Relaxed point defects in KIn2Sc3Se2S4 (C2/m)

Each is one defect in a periodic cell, named by the atoms that it adds and removes. Nearby atoms may have rearranged, and its site needn't be the most stable one. Unless it was free, the lattice is the bulk crystal's, which may come from another functional.

In in place of one Se atom (In9K4S16Sc12Se7, charge -1, atomic moments summing to 1.1 μB), loosely relaxed in r2SCAN+rVV10:
48
Lattice="-5.547 -5.7209 7.4729 -5.547 5.7209 7.4729 -7.6374 -5.7209 -7.3779" pbc="T T T"
Sc -8.797 -3.726 -3.654
S -10.986 -7.582 -2.336
S -10.992 -3.863 -2.328
S -7.674 -1.891 -2.265
Se -7.706 -5.711 -2.067
In -12.963 -7.781 -0.048
In -12.965 -3.675 -0.026
In -3.24 -2.042 0.01
K -9.933 -5.724 0.06
In -6.662 -3.659 0.125
K -13.088 -0.003 0.109
In -9.951 -2.119 0.399
In -8.894 -0.014 1.969
Se -2.234 -0.008 2.103
Se -12.15 -5.732 2.253
S -5.55 -1.92 2.311
S -8.854 -7.56 2.406
S -8.858 -3.872 2.397
S -12.152 -9.551 2.472
S -12.146 -1.881 2.466
Sc -4.438 0.004 3.648
Sc -4.4 -3.761 3.709
Sc -11.045 -7.687 3.845
Sc -14.341 -5.717 3.82
Sc -7.699 -5.718 3.78
Sc -11.054 -3.753 3.828
Sc -14.33 -1.99 3.823
Sc -7.715 -2.023 3.788
Sc -7.721 2.022 3.781
Sc -11.081 -0.001 3.903
S -13.223 -3.834 5.204
S -6.582 -3.841 5.16
S -9.911 -1.909 5.214
S -9.912 1.897 5.209
S -6.582 3.837 5.165
Se -6.582 0.005 5.281
Se -16.488 -5.705 5.366
Se -9.85 -5.706 5.363
K -12.05 -5.713 7.426
In -8.741 -3.665 7.495
K -8.786 0.002 7.485
In -12.236 -2.057 7.564
In -15.497 -3.593 7.916
Se -11.115 -0.01 9.6
S -11.1 -3.779 9.787
S -7.78 -1.885 9.785
S -7.782 1.902 9.777
Sc -9.936 -1.954 11.195

In in place of one Se atom (In9K4S16Sc12Se7, charge -3), relaxed in r2SCAN+rVV10:
48
Lattice="-5.547 -5.7209 7.4729 -5.547 5.7209 7.4729 -7.6374 -5.7209 -7.3779" pbc="T T T"
Sc -8.795 -3.732 -3.615
S -11.005 -7.553 -2.354
S -11.007 -3.894 -2.356
S -7.664 -1.874 -2.261
Se -7.716 -5.716 -2.035
In -12.893 -7.851 0
In -12.857 -3.605 -0.008
In -3.187 -2.084 0
K -9.937 -5.724 0.063
In -6.761 -3.603 0.12
K -13.077 -0.003 0.107
In -10.01 -2.047 0.449
In -8.872 -0.009 1.968
Se -2.218 0.002 2.096
Se -12.138 -5.729 2.254
S -5.509 -1.938 2.267
S -8.855 -7.544 2.425
S -8.854 -3.887 2.414
S -12.218 -9.543 2.496
S -12.211 -1.893 2.502
Sc -4.454 -0.002 3.604
Sc -4.421 -3.741 3.708
Sc -7.739 -1.953 3.737
Sc -7.738 1.952 3.72
Sc -11.041 -7.699 3.845
Sc -14.35 -5.715 3.822
Sc -7.67 -5.722 3.796
Sc -11.035 -3.746 3.834
Sc -11.064 0 3.835
Sc -14.345 -1.983 3.853
S -6.561 -3.844 5.144
S -13.211 -3.843 5.202
S -9.925 -1.911 5.224
S -9.926 1.905 5.214
S -6.57 3.841 5.167
Se -16.496 -5.712 5.349
Se -6.558 0.013 5.268
Se -9.837 -5.715 5.366
K -12.012 -5.712 7.435
In -8.687 -3.618 7.465
K -8.758 0.002 7.475
In -12.324 -2.116 7.594
In -15.545 -3.663 7.947
Se -11.113 -0.001 9.585
S -11.051 -3.77 9.738
S -7.794 -1.879 9.822
S -7.785 1.889 9.801
Sc -9.976 -1.975 11.193

In in place of one Se atom (In9K4S16Sc12Se7, charge +2, atomic moments summing to 0.6 μB), relaxed in r2SCAN+rVV10:
48
Lattice="-5.547 -5.7209 7.4729 -5.547 5.7209 7.4729 -7.6374 -5.7209 -7.3779" pbc="T T T"
S -6.422 -3.949 -4.976
Sc -8.748 -3.771 -3.701
S -10.916 -7.644 -2.28
S -10.931 -3.811 -2.278
S -7.675 -1.887 -2.305
Se -7.758 -5.712 -1.969
In -9.756 -2.054 -0.45
In -3.311 -1.98 0.021
K -9.947 -5.72 0.146
K -13.104 0.005 0.135
In -13.129 -7.764 0.171
In -13.102 -3.672 0.18
In -6.657 -3.68 0.214
In -9.58 0.094 1.698
Se -2.237 -0.009 2.153
Se -12.11 -5.737 2.258
S -8.792 -3.776 2.447
S -5.615 -1.853 2.382
S -8.796 -7.664 2.464
S -11.973 -1.766 2.491
Sc -14.296 -5.726 3.722
Sc -4.433 -3.733 3.67
Sc -4.44 -0.001 3.734
Sc -10.96 -7.716 3.839
Sc -7.724 -5.721 3.804
Sc -10.963 -3.719 3.808
Sc -14.276 -1.953 3.759
Sc -7.666 -2.055 3.935
Sc -7.687 2.05 3.954
Sc -11.12 -0.008 4.207
S -13.218 -3.845 5.147
S -6.551 -3.853 5.214
S -6.548 3.848 5.225
Se -16.489 -5.704 5.313
S -9.86 -1.926 5.286
S -9.876 1.912 5.305
Se -9.891 -5.704 5.365
Se -6.558 0.002 5.386
In -15.257 -3.643 6.953
K -12.154 -5.717 7.502
In -8.833 -3.739 7.484
K -8.819 -0.01 7.528
In -12.25 -2.048 7.717
Se -11.123 -0.019 9.621
S -7.768 1.935 9.741
S -7.761 -1.931 9.753
S -11.176 -3.861 9.869
Sc -9.97 -1.991 11.159

In in place of one Se atom (In9K4S16Sc12Se7, charge -2, atomic moments summing to 0.6 μB), relaxed in r2SCAN+rVV10:
48
Lattice="-5.547 -5.7209 7.4729 -5.547 5.7209 7.4729 -7.6374 -5.7209 -7.3779" pbc="T T T"
Sc -8.783 -3.733 -3.653
S -10.99 -7.56 -2.369
S -10.988 -3.887 -2.377
S -7.673 -1.888 -2.266
Se -7.713 -5.715 -2.057
In -12.932 -7.821 -0.024
In -12.896 -3.634 -0.016
In -3.202 -2.06 -0.017
K -9.934 -5.725 0.057
In -6.728 -3.648 0.145
K -13.078 -0.003 0.108
In -10.027 -2.097 0.395
In -8.9 -0.017 1.968
Se -2.216 -0.001 2.087
Se -12.137 -5.726 2.253
S -5.568 -1.913 2.287
S -8.848 -7.547 2.432
S -8.846 -3.881 2.419
S -12.149 -9.561 2.48
S -12.15 -1.873 2.486
Sc -4.448 -0.001 3.612
Sc -4.412 -3.74 3.702
Sc -11.042 -7.693 3.843
Sc -14.341 -5.717 3.819
Sc -7.681 -5.721 3.799
Sc -11.036 -3.747 3.831
Sc -14.333 -1.983 3.824
Sc -7.729 -1.992 3.799
Sc -7.727 1.99 3.777
Sc -11.054 -0.001 3.894
S -6.559 -3.852 5.164
S -13.215 -3.831 5.197
S -9.913 -1.913 5.244
S -9.908 1.908 5.227
S -6.569 3.847 5.182
Se -16.5 -5.714 5.347
Se -6.542 0.014 5.303
Se -9.849 -5.713 5.373
K -12.068 -5.715 7.418
In -8.705 -3.644 7.47
K -8.763 0.004 7.487
In -12.294 -2.066 7.587
In -15.554 -3.61 7.912
Se -11.113 -0.003 9.591
S -11.107 -3.795 9.751
S -7.797 -1.88 9.806
S -7.788 1.891 9.79
Sc -9.966 -1.977 11.186

In in place of one Sc atom (In9K4S16Sc11Se8, charge -2), loosely relaxed in r2SCAN+rVV10:
48
Lattice="-5.547 -5.7209 7.4729 -5.547 5.7209 7.4729 -7.6374 -5.7209 -7.3779" pbc="T T T"
In -8.76 -3.8 -3.672
S -7.526 -1.785 -2.256
S -10.931 -7.627 -2.206
S -11.102 -3.821 -2.124
Se -7.509 -5.856 -1.997
In -6.492 -3.642 -0.196
In -9.812 -2.04 -0.089
K -0.04 -0.001 0.002
K -9.842 -5.711 0.057
In -13.304 -7.757 0.284
In -3.452 -2.099 0.265
Se -2.38 -0.159 2.052
Se -12.145 -5.729 2.177
Se -8.783 -0.039 2.197
S -11.944 -9.528 2.261
S -8.774 -7.579 2.372
S -8.83 -3.827 2.367
S -12.122 -1.894 2.361
S -5.553 -1.898 2.393
Sc -10.988 -3.749 3.746
Sc -10.979 -0.031 3.731
Sc -10.958 -7.662 3.758
Sc -14.306 -5.718 3.814
Sc -7.71 -5.691 3.771
Sc -4.452 -3.75 3.785
Sc -14.3 -1.998 3.814
Sc -7.709 -2.015 3.781
Sc -4.446 -0.032 3.807
Sc -7.717 1.983 3.76
S -9.919 1.866 5.106
S -13.169 -3.832 5.15
S -6.602 -3.837 5.176
S -9.88 -1.909 5.151
S -6.643 3.844 5.166
Se -6.64 -0.019 5.342
Se -9.847 -5.681 5.358
Se -16.458 -5.708 5.455
In -5.605 2.044 7.233
In -12.045 -2.097 7.293
K -12.082 -5.657 7.525
K -8.906 0.059 7.474
In -8.911 -3.656 7.707
In -15.337 -3.67 7.785
Se -11.125 0.012 9.651
S -7.896 -1.758 9.792
S -11.052 -3.849 9.891
S -7.812 1.894 9.851
Sc -10.001 -1.945 11.262

In in place of one Sc atom (In9K4S16Sc11Se8, charge -1, atomic moments summing to 0.6 μB), relaxed in r2SCAN+rVV10:
48
Lattice="-5.547 -5.7209 7.4729 -5.547 5.7209 7.4729 -7.6374 -5.7209 -7.3779" pbc="T T T"
In -8.759 -3.753 -3.666
S -7.581 -1.839 -2.263
S -10.937 -7.626 -2.222
S -11.029 -3.83 -2.181
Se -7.578 -5.775 -2.06
In -6.505 -3.675 -0.126
In -9.85 -2.028 -0.024
K -0.025 -0.007 -0.004
K -9.856 -5.716 0.066
In -13.258 -7.745 0.21
In -3.405 -2.047 0.217
Se -2.309 -0.082 2.114
Se -12.143 -5.731 2.197
Se -8.807 -0.031 2.199
S -12.027 -9.536 2.319
S -8.796 -7.596 2.373
S -8.826 -3.827 2.374
S -12.12 -1.893 2.381
S -5.539 -1.894 2.377
Sc -10.966 -7.676 3.773
Sc -14.306 -5.712 3.817
Sc -7.712 -5.706 3.77
Sc -10.996 -3.746 3.759
Sc -4.444 -3.749 3.772
Sc -14.301 -2.004 3.816
Sc -7.709 -2.008 3.78
Sc -10.985 -0.023 3.751
Sc -4.444 -0.024 3.784
Sc -7.716 1.982 3.761
S -9.913 1.871 5.141
S -13.179 -3.833 5.178
S -6.605 -3.84 5.169
S -9.891 -1.903 5.17
S -6.625 3.83 5.167
Se -6.621 -0.005 5.341
Se -16.467 -5.711 5.436
Se -9.863 -5.695 5.356
In -12.088 -2.042 7.342
In -5.534 2.033 7.282
K -12.109 -5.693 7.521
K -8.874 0.029 7.484
In -8.885 -3.685 7.639
In -15.408 -3.687 7.728
Se -11.109 0 9.652
S -7.837 -1.822 9.802
S -7.801 1.896 9.823
S -11.062 -3.839 9.853
Sc -9.996 -1.958 11.243

One K vacancy (In18K8S36Sc27Se18, charge -1), relaxed in r2SCAN+rVV10:
107
Lattice="-2.2509 11.4418 7.4492 4.3413 -11.4418 7.4017 12.1392 5.7209 -7.5204" pbc="T T T"
Se 9.959 5.717 -5.403
Sc 11.021 3.736 -3.806
Sc 11.026 7.7 -3.805
S 5.528 1.895 -2.353
S 12.126 1.887 -2.396
S 8.833 3.835 -2.393
S 8.837 7.606 -2.395
Se 8.833 0.001 -2.204
Se 12.138 5.72 -2.226
In 13.362 -3.779 -0.136
In 9.909 -2.033 -0.071
K 13.205 -0.034 -0.088
In 9.89 2.015 -0.074
In 6.562 3.691 -0.063
In 13.186 3.696 -0.095
K 9.882 5.724 -0.073
In 6.6 7.738 -0.056
In 9.877 9.46 -0.07
In 9.885 13.635 -0.058
K 6.565 -0.005 -0.05
In 3.129 1.949 0.016
K 3.295 5.694 -0.032
Se 4.337 -0.001 2.12
Se 10.936 -0.001 2.06
Se 1.047 5.716 2.14
Se 7.637 5.721 2.094
Se 4.323 11.438 2.13
Se 10.927 11.447 2.067
S 10.957 -3.824 2.235
S 14.25 -1.895 2.227
S 14.243 1.892 2.213
S 10.946 3.83 2.237
S 10.944 7.616 2.236
S 4.359 -3.826 2.285
S 1.063 -1.891 2.325
S 7.652 -1.891 2.267
S 1.065 1.886 2.318
S 7.647 1.889 2.263
S 4.357 3.828 2.292
S 4.35 7.61 2.286
S 7.641 9.554 2.269
S 7.651 13.332 2.279
Sc 12.093 -5.72 3.593
Sc 8.775 -3.732 3.649
Sc 12.067 -1.986 3.628
Sc 12.062 1.992 3.632
Sc 8.764 3.729 3.649
Sc 12.066 5.724 3.635
Sc 12.055 9.458 3.627
Sc 8.765 -7.712 3.652
Sc 5.465 -5.721 3.673
Sc 2.173 -3.738 3.707
Sc 5.467 -1.992 3.678
Sc 2.163 -0.003 3.698
Sc 8.764 0.001 3.652
Sc 5.464 1.991 3.682
Sc 2.166 3.729 3.7
Sc -1.126 5.721 3.726
Sc 5.464 5.719 3.679
Sc 2.16 7.707 3.704
Sc 8.761 7.713 3.654
Sc 5.452 9.452 3.682
Sc 2.134 11.44 3.739
Sc 8.763 11.442 3.66
Sc 5.463 13.432 3.679
S 9.877 -1.889 5.045
S 9.87 1.893 5.04
S 13.163 3.835 5.014
S 13.165 7.611 5.008
S 9.868 9.547 5.047
S 6.577 -7.612 5.052
S 6.586 -3.833 5.062
S 3.284 -1.895 5.096
S 3.282 1.891 5.094
S -0.015 3.829 5.119
S 6.58 3.831 5.069
S -0.022 7.616 5.105
S 6.575 7.611 5.065
S 3.271 9.544 5.097
Se 9.905 -5.717 5.202
Se 6.591 -0.001 5.238
Se 13.181 0.005 5.192
Se 9.89 5.721 5.211
Se 3.301 -5.726 5.265
Se 3.292 5.722 5.272
In 11.1 3.773 7.309
In 4.339 -7.915 7.405
In 4.351 -3.739 7.401
In 7.627 -2.018 7.389
K 4.346 -0.004 7.405
K 10.933 0.027 7.362
In 1.042 2.025 7.427
In 7.666 2.03 7.395
In 4.338 3.706 7.406
K 7.663 5.726 7.382
K 1.022 5.754 7.419
In 4.319 7.754 7.403
In 0.864 9.499 7.467
Se 5.394 5.719 9.535
Se 2.091 0.001 9.557
S 5.39 -1.886 9.727
S 5.394 1.885 9.725
S 2.101 3.833 9.729
S 8.7 3.826 9.685
Sc 3.202 -1.98 11.138
Sc 3.206 1.985 11.138
Se 4.268 0.004 12.735
